Relaxed structures: P-3m1 Pr2O2S(01-11) on Pnma PbBr2(101)

4 cells of Pr2O2S(01-11) on 2 of PbBr2(101), with [10-1-1] along [010]; the film is strained by −0.9% and −3.0% in the plane and +1.6% along its normal. The learned potential PET-MAD placed the film on the substrate, for up to three pairs of terminations. DFT then relaxed up to 6 Å on each side of the interface, with the rest of the substrate held and the rest of the film rigid, and the same atoms of each slab alone.

The interface (48 Br, 48 O, 24 Pb, 48 Pr and 24 S atoms), relaxed in r2SCAN+rVV10:
192
Lattice="9.4634 0 0 0 12.4835 0 0 0 50.4" pbc="T T F"
Br 1.183 12.004 6.641
Br 5.915 12.004 6.641
Br 1.182 6.508 7.276
Br 5.914 6.508 7.276
Pb 3.54 4.741 7.614
Pb 8.272 4.741 7.614
Br 3.549 9.246 8.335
Br 8.281 9.246 8.335
Pb 3.547 12.103 8.401
Pb 8.278 12.103 8.401
Br 1.185 2.843 8.535
Br 5.916 2.843 8.535
Pb 1.179 8.544 10.245
Pb 5.91 8.544 10.245
Br 3.552 5.482 10.29
Br 8.284 5.482 10.29
Br 1.183 11.417 10.572
Br 5.915 11.417 10.572
Br 3.55 1.688 11.153
Br 8.281 1.688 11.153
Pb 1.18 3.462 11.476
Pb 5.912 3.462 11.476
Br 3.549 9.017 12.118
Br 8.28 9.017 12.118
Br 1.183 6.404 12.904
Br 5.915 6.404 12.904
Pb 3.549 11.917 13.586
Pb 8.28 11.917 13.586
Br 1.183 1.313 13.866
Br 5.915 1.313 13.866
Br 3.549 4.04 14.477
Br 8.28 4.04 14.477
Pb 3.549 7.012 14.704
Pb 8.28 7.012 14.704
Br 1.183 10.099 14.695
Br 5.915 10.099 14.695
Br 3.549 0.182 16.471
Br 8.28 0.182 16.471
Pb 1.183 3.269 16.462
Pb 5.915 3.269 16.462
Br 1.183 6.241 16.689
Br 5.915 6.241 16.689
Br 3.549 8.968 17.3
Br 8.28 8.968 17.3
Pb 1.183 10.847 17.58
Pb 5.915 10.847 17.58
Br 3.549 3.876 18.262
Br 8.28 3.876 18.262
Br 1.183 1.264 19.048
Br 5.915 1.264 19.048
Pb 3.564 6.702 19.829
Pb 8.281 6.749 19.789
Br 5.918 8.533 20.027
Br 1.188 8.576 19.983
Br 3.49 11.387 20.48
Br 8.345 11.399 20.488
Pb 8.28 1.886 20.839
Br 5.893 4.798 20.835
Pb 3.56 1.829 20.87
Br 1.194 4.756 20.995
Pb 5.979 10.69 22.402
Pb 1.123 10.65 22.573
Br 5.953 1.079 22.75
Br 3.395 7.425 22.695
Br 8.424 7.491 22.684
Br 1.141 1.035 22.857
Br 8.236 3.773 23.723
Pb 1.092 5.605 23.726
Pb 5.825 5.473 23.837
Br 3.562 3.658 23.937
Br 3.65 10.97 24.094
Br 8.137 10.961 24.389
O 5.819 4.898 26.079
O 3.457 7.885 26.344
O 1.139 11.055 26.335
O 8.194 1.712 26.366
S 8.481 6.894 26.793
Pr 0.766 0.779 26.907
Pr 7.878 3.907 26.914
S 1.324 3.823 26.966
Pr 5.5 7.111 27.047
Pr 3.139 10.147 26.986
S 3.71 0.679 27.097
Pr 4.185 3.55 27.237
S 6.048 9.983 27.154
Pr 6.581 0.431 27.324
Pr 8.947 9.807 27.301
Pr 1.86 6.681 27.442
O 6.189 2.699 28.075
O 3.921 5.71 28.146
O 8.589 11.982 28.122
O 1.474 8.861 28.171
O 1.14 1.162 29.258
O 8.258 4.29 29.259
O 5.914 7.377 29.322
O 3.517 10.517 29.335
Pr 3.184 0.263 30.061
Pr 0.822 3.361 30.064
Pr 7.943 6.489 30.097
Pr 5.559 9.624 30.092
S 6.087 0.069 30.241
S 3.711 3.173 30.236
S 1.368 6.285 30.279
S 8.452 9.403 30.256
Pr 6.609 2.974 30.398
Pr 8.977 12.335 30.415
Pr 4.264 6.068 30.459
Pr 1.882 9.226 30.458
O 8.645 2.077 31.197
O 6.308 5.178 31.214
O 3.924 8.289 31.214
O 1.541 11.445 31.213
O 3.553 0.563 32.451
O 1.187 3.684 32.451
O 8.285 6.805 32.451
O 5.919 9.925 32.451
Pr 3.224 2.803 33.239
Pr 0.858 5.923 33.239
Pr 7.956 9.044 33.239
Pr 5.59 12.165 33.239
S 6.115 2.58 33.394
S 3.749 5.701 33.394
S 1.383 8.822 33.394
S 8.481 11.943 33.394
Pr 9.007 2.363 33.554
Pr 6.641 5.484 33.554
Pr 4.275 8.604 33.554
Pr 1.909 11.725 33.554
O 1.578 1.481 34.344
O 8.676 4.602 34.344
O 6.31 7.723 34.344
O 3.944 10.844 34.344
O 3.569 3.072 35.592
O 1.203 6.193 35.592
O 8.301 9.314 35.592
O 5.935 12.435 35.592
Pr 5.606 2.191 36.379
Pr 3.24 5.312 36.379
Pr 0.874 8.433 36.379
Pr 7.972 11.554 36.379
S 8.497 1.968 36.535
S 6.131 5.089 36.535
S 3.765 8.21 36.535
S 1.399 11.331 36.535
Pr 1.925 1.751 36.694
Pr 9.023 4.872 36.694
Pr 6.657 7.993 36.694
Pr 4.291 11.114 36.694
O 3.96 0.87 37.484
O 1.594 3.991 37.484
O 8.692 7.112 37.484
O 6.326 10.232 37.484
O 5.951 2.461 38.732
O 3.585 5.582 38.732
O 1.219 8.703 38.732
O 8.317 11.823 38.732
Pr 7.996 1.572 39.511
Pr 5.63 4.693 39.511
Pr 3.264 7.814 39.511
Pr 0.898 10.934 39.511
S 1.429 1.37 39.689
S 8.527 4.491 39.689
S 6.161 7.612 39.689
S 3.795 10.732 39.689
Pr 4.32 1.165 39.886
Pr 1.954 4.285 39.886
Pr 9.052 7.406 39.886
Pr 6.686 10.527 39.886
O 6.361 0.27 40.681
O 3.995 3.391 40.681
O 1.63 6.512 40.681
O 8.727 9.633 40.681
O 8.376 1.892 41.821
O 6.01 5.013 41.821
O 3.644 8.134 41.821
O 1.278 11.255 41.821
Pr 0.926 0.974 42.618
Pr 8.023 4.095 42.618
Pr 5.657 7.216 42.618
Pr 3.292 10.337 42.618
S 3.792 0.749 43.038
S 1.426 3.87 43.038
S 8.524 6.991 43.038
S 6.158 10.112 43.038
Pr 6.745 0.608 43.054
Pr 4.379 3.729 43.054
Pr 2.013 6.85 43.054
Pr 9.11 9.971 43.054
O 6.435 2.847 43.664
O 4.069 5.968 43.664
O 1.703 9.089 43.664
O 8.801 12.21 43.664

The strained slab of P-3m1 Pr2O2S(01-11) alone (48 O, 48 Pr and 24 S atoms), relaxed in r2SCAN+rVV10:
120
Lattice="9.4634 0 0 0 12.4835 0 0 0 30.72" pbc="T T F"
O 8.146 1.638 6.699
O 5.78 4.759 6.699
O 3.414 7.88 6.699
O 1.048 11.001 6.699
Pr 0.724 0.74 7.349
Pr 7.821 3.861 7.349
Pr 5.456 6.982 7.349
Pr 3.09 10.103 7.349
S 3.687 0.609 7.388
S 1.321 3.73 7.388
S 8.419 6.851 7.388
S 6.053 9.972 7.388
Pr 6.552 0.386 7.769
Pr 4.186 3.507 7.769
Pr 1.82 6.628 7.769
Pr 8.918 9.749 7.769
O 6.201 2.583 8.556
O 3.835 5.704 8.556
O 1.47 8.825 8.556
O 8.567 11.946 8.556
O 1.136 1.103 9.677
O 8.234 4.224 9.677
O 5.868 7.345 9.677
O 3.502 10.466 9.677
Pr 3.173 0.203 10.462
Pr 0.807 3.324 10.462
Pr 7.905 6.445 10.462
Pr 5.539 9.566 10.462
S 6.066 0.003 10.665
S 3.7 3.124 10.665
S 1.334 6.245 10.665
S 8.432 9.366 10.665
Pr 6.599 2.925 10.843
Pr 4.234 6.046 10.843
Pr 1.868 9.167 10.843
Pr 8.965 12.288 10.843
O 8.639 2.022 11.605
O 6.273 5.143 11.605
O 3.907 8.264 11.605
O 1.541 11.385 11.605
O 3.529 0.514 12.85
O 1.163 3.635 12.85
O 8.261 6.756 12.85
O 5.895 9.877 12.85
Pr 3.2 2.754 13.637
Pr 0.834 5.875 13.637
Pr 7.932 8.996 13.637
Pr 5.566 12.117 13.637
S 6.091 2.531 13.794
S 3.725 5.652 13.794
S 1.359 8.773 13.794
S 8.457 11.894 13.794
Pr 8.983 2.314 13.953
Pr 6.617 5.435 13.953
Pr 4.251 8.556 13.953
Pr 1.885 11.677 13.953
O 1.554 1.433 14.743
O 8.652 4.554 14.743
O 6.286 7.675 14.743
O 3.92 10.795 14.743
O 3.545 3.024 15.991
O 1.179 6.145 15.991
O 8.277 9.265 15.991
O 5.911 12.386 15.991
Pr 5.582 2.143 16.778
Pr 3.216 5.264 16.778
Pr 0.85 8.384 16.778
Pr 7.948 11.505 16.778
S 8.473 1.92 16.934
S 6.107 5.041 16.934
S 3.741 8.162 16.934
S 1.375 11.283 16.934
Pr 1.901 1.703 17.093
Pr 8.999 4.824 17.093
Pr 6.633 7.945 17.093
Pr 4.267 11.065 17.093
O 3.936 0.821 17.883
O 1.57 3.942 17.883
O 8.668 7.063 17.883
O 6.302 10.184 17.883
O 5.927 2.412 19.131
O 3.561 5.533 19.131
O 1.195 8.654 19.131
O 8.293 11.775 19.131
Pr 7.972 1.524 19.91
Pr 5.606 4.644 19.91
Pr 3.24 7.765 19.91
Pr 0.874 10.886 19.91
S 1.405 1.321 20.088
S 8.503 4.442 20.088
S 6.137 7.563 20.088
S 3.771 10.684 20.088
Pr 4.296 1.116 20.285
Pr 1.93 4.237 20.285
Pr 9.028 7.358 20.285
Pr 6.662 10.479 20.285
O 6.337 0.222 21.08
O 3.972 3.343 21.08
O 1.606 6.464 21.08
O 8.703 9.584 21.08
O 8.351 1.844 22.22
O 5.986 4.965 22.22
O 3.62 8.086 22.22
O 1.254 11.207 22.22
Pr 0.902 0.926 23.017
Pr 7.999 4.047 23.017
Pr 5.633 7.168 23.017
Pr 3.268 10.289 23.017
S 3.768 0.701 23.437
S 1.402 3.822 23.437
S 8.499 6.943 23.437
S 6.134 10.063 23.437
Pr 6.721 0.56 23.453
Pr 4.355 3.681 23.453
Pr 1.989 6.801 23.453
Pr 9.086 9.922 23.453
O 6.411 2.799 24.063
O 4.045 5.92 24.063
O 1.679 9.041 24.063
O 8.777 12.162 24.063
